Relaxed surfaces of OsSb2 (Pnnm)

Miller indices refer to the conventional cell with roughly a = 5.9 Å, b = 6.7 Å, c = 3.2 Å. A slab's termination, or an adsorbate's site, needn't be the most stable one. Unless it was free, the lattice is the bulk crystal's, which may come from another functional.

A (101) slab (10 Os and 20 Sb atoms), relaxed in r2SCAN:
30
Lattice="6.7226 0 0 0 6.7911 0 0 0 26.8138" pbc="T T F"
Sb 4.337 2.501 7.209
Sb 5.747 5.896 7.209
Os 6.619 1.472 7.859
Os 3.465 4.868 7.859
Sb 2.372 0.457 8.074
Sb 0.989 3.853 8.074
Sb 5.746 0.653 10.095
Sb 4.338 4.049 10.095
Os 0.027 3.114 10.561
Os 3.334 6.51 10.561
Sb 2.408 2.116 11.055
Sb 0.953 5.512 11.055
Sb 5.783 2.214 12.897
Sb 4.301 5.61 12.897
Os 3.361 1.25 13.407
Os 0 4.646 13.407
Sb 0.94 0.286 13.917
Sb 2.422 3.682 13.917
Sb 4.314 0.384 15.758
Sb 5.769 3.779 15.758
Os 3.389 2.781 16.253
Os 6.695 6.177 16.253
Sb 0.977 1.847 16.718
Sb 2.385 5.242 16.718
Sb 4.35 2.043 18.74
Sb 5.734 5.439 18.74
Os 0.103 1.028 18.955
Os 3.258 4.424 18.955
Sb 0.976 3.395 19.605
Sb 2.386 6.79 19.605

A (110) slab (8 Os and 16 Sb atoms), relaxed in r2SCAN:
24
Lattice="3.2429 0 0 0 8.9887 0 0 0 31.866" pbc="T T F"
Sb 0 6.877 7.617
Sb 1.621 1.992 8.453
Os 1.621 8.39 9.201
Os 0 3.973 9.272
Sb 1.621 5.868 10.157
Sb 0 8.96 11.248
Sb 0 2.848 11.63
Sb 1.621 5.949 13.003
Os 1.621 3.42 13.692
Os 0 7.921 13.703
Sb 1.621 0.901 14.486
Sb 0 3.965 15.739
Sb 0 6.85 16.127
Sb 1.621 0.926 17.38
Os 0 2.895 18.163
Os 1.621 7.395 18.174
Sb 1.621 4.867 18.863
Sb 0 7.967 20.236
Sb 0 1.856 20.618
Sb 1.621 4.947 21.709
Os 0 6.843 22.594
Os 1.621 2.426 22.665
Sb 1.621 8.823 23.413
Sb 0 3.939 24.249

A (010) slab (4 Os and 8 Sb atoms), relaxed in r2SCAN:
12
Lattice="3.2429 0 0 0 5.9668 0 0 0 26.3613" pbc="T T F"
Sb 1.621 1.823 7.088
Os 0 0.066 8.281
Sb 1.621 4.059 9.043
Sb 0 1.102 10.572
Os 1.621 2.992 11.499
Sb 0 4.876 12.447
Sb 1.621 1.892 13.914
Os 0 0.008 14.862
Sb 1.621 4.086 15.789
Sb 0 1.075 17.319
Os 1.621 3.049 18.08
Sb 0 4.806 19.273

A (001) slab (20 Os and 40 Sb atoms), relaxed in r2SCAN:
60
Lattice="6.7226 0 0 0 11.9336 0 0 0 30.5944" pbc="T T F"
Sb 1.01 7.84 7.181
Sb 5.713 10.061 7.181
Os 3.361 8.95 7.325
Sb 4.351 7.072 8.727
Sb 2.372 10.828 8.727
Sb 4.371 1.078 8.875
Sb 2.351 4.889 8.875
Os 0.1 6.112 8.949
Os 6.623 11.788 8.949
Sb 0.932 1.872 10.302
Sb 5.791 4.095 10.302
Os 3.361 2.983 10.401
Sb 0.974 7.895 10.514
Os 3.361 8.95 10.48
Sb 5.748 10.005 10.514
Sb 4.291 7.033 12.05
Sb 2.432 10.868 12.05
Os 0.025 0.022 12.068
Sb 4.343 1.105 12.055
Sb 2.38 4.862 12.055
Os 6.697 5.945 12.068
Sb 0.95 1.903 13.654
Os 3.361 2.983 13.662
Sb 5.773 4.064 13.654
Sb 0.942 7.858 13.69
Os 3.361 8.95 13.68
Sb 5.78 10.043 13.69
Os 0 0 15.297
Sb 4.311 1.09 15.303
Sb 2.412 4.877 15.303
Os 0 5.967 15.297
Sb 4.311 7.057 15.292
Sb 2.412 10.844 15.292
Sb 0.942 1.891 16.904
Os 3.361 2.983 16.914
Sb 5.78 4.076 16.904
Sb 0.95 7.87 16.94
Os 3.361 8.95 16.932
Sb 5.773 10.031 16.94
Sb 4.291 1.066 18.545
Sb 2.432 4.901 18.545
Os 0.025 5.989 18.526
Sb 4.343 7.072 18.54
Sb 2.38 10.829 18.54
Os 6.697 11.912 18.526
Sb 0.974 1.929 20.081
Os 3.361 2.983 20.114
Sb 5.748 4.038 20.081
Os 3.361 8.95 20.193
Sb 0.932 7.839 20.292
Sb 5.791 10.061 20.292
Os 0.1 0.145 21.645
Os 6.623 5.821 21.645
Sb 4.371 7.045 21.72
Sb 2.351 10.856 21.72
Sb 4.351 1.106 21.867
Sb 2.372 4.861 21.867
Os 3.361 2.983 23.269
Sb 1.01 1.873 23.413
Sb 5.713 4.094 23.413
